Relaxed structures: Fd-3m PrPt2(111) on C2/c SnNb2O6(100)

2 cells of PrPt2(111) on 2 of SnNb2O6(100), with [10-1] along [001]; the film is strained by +2.5% and +1.0% in the plane and −1.4% along its normal. The learned potential PET-MAD placed the film on the substrate, for up to three pairs of terminations. DFT then relaxed up to 6 Å on each side of the interface, with the rest of the substrate held and the rest of the film rigid, and the same atoms of each slab alone.

The interface (24 Nb, 72 O, 12 Pr, 24 Pt and 12 Sn atoms), relaxed in r2SCAN+rVV10:
144
Lattice="0 5.5504 0 -9.7528 0 0 0 0 51.84" pbc="T T F"
Sn -8.751 0.714 6.667
Sn -3.874 0.714 6.667
O -7.778 4.568 7.44
O -2.902 4.568 7.44
O -7.14 1.699 7.561
O -2.263 1.699 7.561
O -4.956 0.149 8.517
O -0.079 0.149 8.517
O -9.644 2.809 8.609
O -4.768 2.809 8.609
Nb -6.218 1.459 9.112
Nb -1.342 1.459 9.112
Nb -8.487 4.153 9.076
Nb -3.611 4.153 9.076
O -7.567 0.389 10.002
O -2.691 0.389 10.002
O -7.039 3.182 9.975
O -2.163 3.182 9.975
O -5.158 1.603 11.037
O -0.281 1.603 11.037
O -9.501 4.394 10.977
O -4.625 4.394 10.977
Nb -8.583 0.624 11.879
Nb -3.706 0.624 11.879
Nb -6.046 3.399 11.879
Nb -1.17 3.399 11.879
O -7.517 2.053 12.337
O -2.641 2.053 12.337
O -7.112 4.829 12.337
O -2.236 4.829 12.337
O -9.366 0.192 13.536
O -4.489 0.192 13.536
O -5.263 2.967 13.536
O -0.387 2.967 13.536
Sn -6.017 1.088 14.772
Sn -1.141 1.088 14.772
Sn -8.612 3.863 14.772
Sn -3.736 3.863 14.772
O -9.366 1.984 16.008
O -4.489 1.984 16.008
O -5.263 4.759 16.008
O -0.387 4.759 16.008
O -7.517 0.122 17.207
O -2.641 0.122 17.207
O -7.112 2.897 17.207
O -2.236 2.897 17.207
Nb -8.583 1.551 17.665
Nb -3.706 1.551 17.665
Nb -6.046 4.326 17.665
Nb -1.17 4.326 17.665
O -5.183 0.594 18.515
O -0.307 0.594 18.515
O -9.446 3.369 18.515
O -4.569 3.369 18.515
O -7.621 1.731 19.568
O -2.745 1.731 19.568
O -7.008 4.506 19.568
O -2.131 4.506 19.568
Nb -6.144 0.774 20.418
Nb -1.268 0.774 20.418
Nb -8.485 3.55 20.418
Nb -3.608 3.55 20.418
O -5.079 2.203 20.876
O -0.203 2.203 20.876
O -9.55 4.978 20.876
O -4.674 4.978 20.876
O -6.928 0.342 22.075
O -2.051 0.342 22.075
O -7.702 3.117 22.075
O -2.825 3.117 22.075
Sn -8.455 1.238 23.311
Sn -3.579 1.238 23.311
Sn -6.174 4.013 23.311
Sn -1.298 4.013 23.311
O -6.928 2.134 24.547
O -2.051 2.134 24.547
O -7.702 4.909 24.547
O -2.825 4.909 24.547
O -5.079 0.272 25.746
O -0.203 0.272 25.746
O -9.55 3.047 25.746
O -4.674 3.047 25.746
Nb -6.142 1.717 26.2
Nb -1.265 1.727 26.2
Nb -8.499 4.501 26.192
Nb -3.611 4.49 26.2
O -7.606 0.734 27.056
O -2.718 0.729 27.061
O -7.017 3.524 27.072
O -2.144 3.522 27.096
O -5.184 1.891 28.118
O -0.328 1.894 28.116
O -9.421 4.647 28.146
O -4.535 4.657 28.148
Nb -8.654 0.888 28.915
Nb -3.74 0.894 28.919
Nb -6.099 3.711 28.941
Nb -1.204 3.706 28.997
O -7.533 2.332 29.425
O -2.616 2.333 29.49
O -7.024 5.223 29.515
O -2.117 5.227 29.557
O -9.267 0.6 30.638
O -4.369 0.594 30.621
O -5.431 3.232 30.613
O -0.467 3.247 30.655
Pr -6.483 1.198 31.464
Pr -1.574 1.248 31.578
Sn -8.824 3.871 32.245
Sn -4.022 3.877 32.154
Pt -5.091 2.342 34.137
Pt -0.213 2.38 34.137
Pt -5.135 5.217 34.136
Pt -0.263 5.231 34.127
Pt -7.549 1.013 34.202
Pt -2.554 3.753 34.285
Pr -7.47 3.785 35.421
Pr -2.752 0.997 35.571
Pt -9.267 0.994 36.358
Pt -4.347 3.8 36.366
Pr -5.987 1.014 36.911
Pr -1.021 3.781 36.874
Pt -1.074 1.008 38.529
Pt -8.394 2.403 38.536
Pt -3.509 2.405 38.532
Pt -5.95 3.783 38.529
Pt -8.386 5.18 38.532
Pt -3.518 5.179 38.536
Pr -5.944 1.014 40.207
Pr -1.067 3.789 40.207
Pt -2.685 1.013 40.736
Pt -7.562 3.789 40.736
Pr -9.175 1.016 41.307
Pr -4.298 3.792 41.307
Pt -4.299 1.004 42.93
Pt -6.733 2.41 42.929
Pt -1.874 2.41 42.931
Pt -9.175 3.779 42.93
Pt -6.75 5.186 42.931
Pt -1.856 5.186 42.929
Pr -9.188 1.023 44.796
Pr -4.311 3.798 44.796
Pt -5.905 1.031 45.115
Pt -1.029 3.806 45.115

The strained slab of Fd-3m PrPt2(111) alone (12 Pr and 24 Pt atoms), relaxed in r2SCAN+rVV10:
36
Lattice="0 5.5504 0 -9.7528 0 0 0 0 25.6" pbc="T T F"
Pr -2.643 1.054 6.666
Pr -7.516 3.77 6.664
Pt -7.525 1.018 8.111
Pt -5.073 2.335 8.096
Pt -0.196 2.491 8.095
Pt -2.648 3.807 8.111
Pt -5.167 5.155 8.102
Pt -0.29 5.221 8.105
Pr -2.696 1.005 9.867
Pr -7.573 3.822 9.867
Pt -9.196 1.048 10.276
Pt -4.32 3.784 10.276
Pr -5.933 1.034 10.809
Pr -1.056 3.793 10.81
Pt -1.068 1.02 12.499
Pt -8.388 2.415 12.507
Pt -3.503 2.417 12.502
Pt -5.944 3.795 12.499
Pt -8.379 5.192 12.502
Pt -3.511 5.191 12.507
Pr -5.937 1.026 14.177
Pr -1.061 3.801 14.177
Pt -2.679 1.025 14.706
Pt -7.555 3.8 14.706
Pr -9.168 1.028 15.277
Pr -4.292 3.804 15.277
Pt -4.292 1.016 16.901
Pt -6.726 2.422 16.899
Pt -1.867 2.422 16.901
Pt -9.169 3.791 16.901
Pt -6.744 5.197 16.901
Pt -1.85 5.197 16.899
Pr -9.181 1.035 18.767
Pr -4.305 3.81 18.767
Pt -5.899 1.043 19.085
Pt -1.023 3.818 19.085

The interface (24 Nb, 72 O, 12 Pr, 24 Pt and 12 Sn atoms), relaxed in r2SCAN+rVV10:
144
Lattice="0 5.5504 0 -9.7528 0 0 0 0 53.76" pbc="T T F"
Sn -8.751 0.714 7.372
Sn -3.874 0.714 7.372
O -7.778 4.568 8.145
O -2.902 4.568 8.145
O -7.14 1.699 8.266
O -2.263 1.699 8.266
O -4.956 0.149 9.222
O -0.079 0.149 9.222
O -9.644 2.809 9.314
O -4.768 2.809 9.314
Nb -6.218 1.459 9.817
Nb -1.342 1.459 9.817
Nb -8.487 4.153 9.781
Nb -3.611 4.153 9.781
O -7.567 0.389 10.707
O -2.691 0.389 10.707
O -7.039 3.182 10.68
O -2.163 3.182 10.68
O -5.158 1.603 11.742
O -0.281 1.603 11.742
O -9.501 4.394 11.682
O -4.625 4.394 11.682
Nb -8.583 0.624 12.584
Nb -3.706 0.624 12.584
Nb -6.046 3.399 12.584
Nb -1.17 3.399 12.584
O -7.517 2.053 13.042
O -2.641 2.053 13.042
O -7.112 4.829 13.042
O -2.236 4.829 13.042
O -9.366 0.192 14.241
O -4.489 0.192 14.241
O -5.263 2.967 14.241
O -0.387 2.967 14.241
Sn -6.017 1.088 15.477
Sn -1.141 1.088 15.477
Sn -8.612 3.863 15.477
Sn -3.736 3.863 15.477
O -9.366 1.984 16.713
O -4.489 1.984 16.713
O -5.263 4.759 16.713
O -0.387 4.759 16.713
O -7.517 0.122 17.912
O -2.641 0.122 17.912
O -7.112 2.897 17.912
O -2.236 2.897 17.912
Nb -8.583 1.551 18.37
Nb -3.706 1.551 18.37
Nb -6.046 4.326 18.37
Nb -1.17 4.326 18.37
O -5.183 0.594 19.22
O -0.307 0.594 19.22
O -9.446 3.369 19.22
O -4.569 3.369 19.22
O -7.621 1.731 20.273
O -2.745 1.731 20.273
O -7.008 4.506 20.273
O -2.131 4.506 20.273
Nb -6.144 0.774 21.123
Nb -1.268 0.774 21.123
Nb -8.485 3.55 21.123
Nb -3.608 3.55 21.123
O -5.079 2.203 21.581
O -0.203 2.203 21.581
O -9.55 4.978 21.581
O -4.674 4.978 21.581
O -6.928 0.342 22.78
O -2.051 0.342 22.78
O -7.702 3.117 22.78
O -2.825 3.117 22.78
Sn -8.455 1.238 24.016
Sn -3.579 1.238 24.016
Sn -6.174 4.013 24.016
Sn -1.298 4.013 24.016
O -6.928 2.134 25.252
O -2.051 2.134 25.252
O -7.702 4.909 25.252
O -2.825 4.909 25.252
O -5.079 0.272 26.451
O -0.203 0.272 26.451
O -9.55 3.047 26.451
O -4.674 3.047 26.451
Nb -6.174 1.675 26.913
Nb -1.245 1.724 26.895
Nb -8.464 4.503 26.903
Nb -3.619 4.454 26.922
O -7.618 0.73 27.744
O -2.732 0.738 27.806
O -7.025 3.519 27.767
O -2.145 3.492 27.756
O -5.208 1.874 28.798
O -0.338 1.889 28.831
O -4.626 4.635 28.813
O -9.406 4.705 28.832
Nb -3.724 0.959 29.57
Nb -0.998 3.604 29.622
Nb -6.139 3.672 29.7
Nb -8.589 0.856 29.843
O -7.566 2.382 30.132
O -2.308 5.003 30.111
O -2.727 2.398 30.211
O -7.122 5.14 30.227
O -4.397 0.398 31.276
O -9.56 0.657 31.327
O -5.204 3.177 31.271
O -0.453 3.336 31.315
Sn -3.375 4.115 31.65
Pr -0.646 1.928 33.157
Pr -4.899 1.503 33.346
Pt -7.695 1.228 33.945
Sn -7.602 4.056 33.902
Pt -2.959 3.8 34.026
Pt -3.778 2.503 36.141
Pt -8.691 2.566 36.059
Pt -1.361 3.891 36.117
Pt -8.699 5.344 36.077
Pt -3.769 5.306 36.09
Pt -6.22 1.157 36.19
Pr -1.362 1.134 37.371
Pr -6.2 3.936 37.366
Pt -4.591 1.127 38.292
Pt -9.443 3.927 38.261
Pr -7.891 1.153 38.772
Pr -2.958 3.914 38.788
Pt -2.964 1.131 40.433
Pt -5.397 2.527 40.441
Pt -0.529 2.528 40.437
Pt -7.841 3.906 40.433
Pt -5.406 5.303 40.437
Pt -0.521 5.302 40.441
Pr -7.849 1.141 42.122
Pr -2.973 3.916 42.122
Pt -1.352 1.139 42.662
Pt -6.228 3.914 42.662
Pr -4.617 1.145 43.111
Pr -9.493 3.92 43.111
Pt -9.467 1.133 44.879
Pt -7.065 2.518 44.884
Pt -2.175 2.548 44.881
Pt -4.591 3.908 44.879
Pt -7.052 5.323 44.881
Pt -2.188 5.293 44.884
Pr -4.614 1.157 46.356
Pr -9.49 3.932 46.356

The strained slab of Fd-3m PrPt2(111) alone (12 Pr and 24 Pt atoms), relaxed in r2SCAN+rVV10:
36
Lattice="0 5.5504 0 -9.7528 0 0 0 0 25.92" pbc="T T F"
Pr -4.584 1.161 6.717
Pr -9.596 3.95 6.71
Pt -7.939 1.164 6.939
Pt -2.995 3.938 6.951
Pt -6.313 1.164 9.106
Pt -8.697 2.528 9.135
Pt -3.826 2.581 9.147
Pt -3.826 5.299 9.147
Pt -8.696 5.356 9.137
Pt -1.444 3.943 9.155
Pr -1.399 1.167 10.357
Pr -6.282 3.939 10.357
Pt -4.688 1.165 11.268
Pt -9.536 3.94 11.271
Pr -7.93 1.163 11.834
Pr -3.046 3.939 11.847
Pt -3.046 1.157 13.434
Pt -5.479 2.553 13.442
Pt -0.611 2.554 13.438
Pt -7.922 3.932 13.434
Pt -5.487 5.329 13.438
Pt -0.602 5.328 13.442
Pr -7.93 1.167 15.123
Pr -3.054 3.942 15.123
Pt -1.433 1.165 15.662
Pt -6.309 3.94 15.662
Pr -4.698 1.17 16.112
Pr -9.575 3.946 16.112
Pt -9.549 1.158 17.88
Pt -7.146 2.544 17.885
Pt -2.257 2.574 17.882
Pt -4.673 3.933 17.88
Pt -7.133 5.349 17.882
Pt -2.27 5.319 17.885
Pr -4.695 1.182 19.357
Pr -9.571 3.957 19.357

The interface (24 Nb, 72 O, 12 Pr, 24 Pt and 12 Sn atoms), relaxed in r2SCAN+rVV10:
144
Lattice="0 5.5504 0 -9.7528 0 0 0 0 51.2" pbc="T T F"
Sn -8.751 0.714 6.582
Sn -3.874 0.714 6.582
O -7.778 4.568 7.355
O -2.902 4.568 7.355
O -7.14 1.699 7.476
O -2.263 1.699 7.476
O -4.956 0.149 8.432
O -0.079 0.149 8.432
O -9.644 2.809 8.524
O -4.768 2.809 8.524
Nb -6.218 1.459 9.027
Nb -1.342 1.459 9.027
Nb -8.487 4.153 8.991
Nb -3.611 4.153 8.991
O -7.567 0.389 9.918
O -2.691 0.389 9.918
O -7.039 3.182 9.89
O -2.163 3.182 9.89
O -9.501 4.394 10.892
O -4.625 4.394 10.892
O -5.158 1.603 10.952
O -0.281 1.603 10.952
Nb -8.583 0.624 11.794
Nb -3.706 0.624 11.794
Nb -6.046 3.399 11.794
Nb -1.17 3.399 11.794
O -7.517 2.053 12.252
O -2.641 2.053 12.252
O -7.112 4.829 12.252
O -2.236 4.829 12.252
O -9.366 0.192 13.451
O -4.489 0.192 13.451
O -5.263 2.967 13.451
O -0.387 2.967 13.451
Sn -6.017 1.088 14.687
Sn -1.141 1.088 14.687
Sn -8.612 3.863 14.687
Sn -3.736 3.863 14.687
O -9.366 1.984 15.924
O -4.489 1.984 15.924
O -5.263 4.759 15.924
O -0.387 4.759 15.924
O -7.517 0.122 17.122
O -2.641 0.122 17.122
O -7.112 2.897 17.122
O -2.236 2.897 17.122
Nb -8.583 1.551 17.58
Nb -3.706 1.551 17.58
Nb -6.046 4.326 17.58
Nb -1.17 4.326 17.58
O -5.183 0.594 18.43
O -0.307 0.594 18.43
O -9.446 3.369 18.43
O -4.569 3.369 18.43
O -7.621 1.731 19.483
O -2.745 1.731 19.483
O -7.008 4.506 19.483
O -2.131 4.506 19.483
Nb -6.144 0.774 20.333
Nb -1.268 0.774 20.333
Nb -8.485 3.55 20.333
Nb -3.608 3.55 20.333
O -5.079 2.203 20.791
O -0.203 2.203 20.791
O -9.55 4.978 20.791
O -4.674 4.978 20.791
O -6.928 0.342 21.99
O -2.051 0.342 21.99
O -7.702 3.117 21.99
O -2.825 3.117 21.99
Sn -8.455 1.238 23.226
Sn -3.579 1.238 23.226
Sn -6.174 4.013 23.226
Sn -1.298 4.013 23.226
O -6.928 2.134 24.462
O -2.051 2.134 24.462
O -7.702 4.909 24.462
O -2.825 4.909 24.462
O -5.079 0.272 25.661
O -0.203 0.272 25.661
O -9.55 3.047 25.661
O -4.674 3.047 25.661
Nb -6.121 1.744 26.116
Nb -1.278 1.692 26.115
Nb -8.476 4.466 26.119
Nb -3.624 4.518 26.114
O -7.589 0.715 27.033
O -2.737 0.735 26.964
O -7.031 3.505 26.989
O -2.176 3.488 27.028
O -5.174 1.935 28.036
O -0.337 1.882 28.03
O -9.475 4.655 27.999
O -4.61 4.691 28.036
Nb -8.586 0.934 28.816
Nb -1.176 3.696 28.828
Nb -3.72 0.844 28.926
Nb -5.98 3.601 28.914
O -7.491 2.279 29.395
O -2.258 5.102 29.357
O -7.269 4.944 29.503
O -2.697 2.379 29.571
O -9.427 0.451 30.47
O -4.624 0.635 30.452
O -0.308 3.236 30.49
O -5.243 3.484 30.612
Sn -8.394 4.298 31.271
Sn -3.295 3.153 31.514
Pr -0.369 1.639 32.388
Pr -5.242 5.363 32.521
Pt -3.458 1.81 33.646
Pt -8.518 4.944 33.679
Pr -6.946 2.287 34.285
Pr -2.04 4.625 34.271
Pt -4.428 0.62 35.849
Pt -9.331 3.431 35.83
Pt -4.431 3.409 35.765
Pt -6.814 4.868 35.829
Pt -9.278 0.683 35.865
Pt -1.949 1.957 35.894
Pr -6.804 2.013 37.561
Pr -1.945 4.793 37.559
Pt -5.19 4.761 38.048
Pt -0.298 2.035 38.066
Pr -3.578 2.012 38.555
Pr -8.454 4.787 38.555
Pt -6.001 0.625 40.237
Pt -1.133 0.626 40.233
Pt -8.444 2.005 40.23
Pt -6.009 3.401 40.233
Pt -1.124 3.4 40.237
Pt -3.568 4.78 40.23
Pr -3.587 2.014 41.933
Pr -8.463 4.79 41.933
Pt -6.832 2.011 42.403
Pt -1.956 4.786 42.403
Pr -0.356 2.019 43.586
Pr -5.233 4.794 43.586
Pt -7.684 0.605 44.545
Pt -2.805 0.656 44.541
Pt -7.681 3.432 44.541
Pt -2.808 3.381 44.545
Pt -5.187 2.018 44.551
Pt -0.31 4.793 44.551

The strained slab of Fd-3m PrPt2(111) alone (12 Pr and 24 Pt atoms), relaxed in r2SCAN+rVV10:
36
Lattice="0 5.5504 0 -9.7528 0 0 0 0 25.6" pbc="T T F"
Pr -0.413 2.151 7.132
Pr -5.292 4.742 7.14
Pt -3.551 2.137 7.634
Pt -8.447 4.764 7.63
Pr -6.971 1.974 8.327
Pr -2.085 4.919 8.322
Pt -9.383 0.673 9.81
Pt -4.507 0.664 9.8
Pt -2.041 2.065 9.916
Pt -9.372 3.45 9.859
Pt -4.496 3.438 9.861
Pt -6.917 4.823 9.906
Pr -6.896 2.061 11.607
Pr -2.023 4.83 11.606
Pt -0.38 2.046 12.087
Pt -5.259 4.85 12.085
Pr -3.659 2.058 12.597
Pr -8.536 4.833 12.597
Pt -6.082 0.671 14.279
Pt -1.214 0.672 14.274
Pt -8.525 2.051 14.271
Pt -6.09 3.447 14.274
Pt -1.206 3.446 14.279
Pt -3.649 4.826 14.271
Pr -3.668 2.061 15.975
Pr -8.545 4.836 15.975
Pt -6.913 2.057 16.444
Pt -2.037 4.832 16.444
Pr -0.438 2.065 17.627
Pr -5.314 4.84 17.627
Pt -7.765 0.651 18.586
Pt -2.886 0.702 18.583
Pt -5.268 2.064 18.593
Pt -2.889 3.426 18.586
Pt -7.763 3.478 18.583
Pt -0.392 4.839 18.593
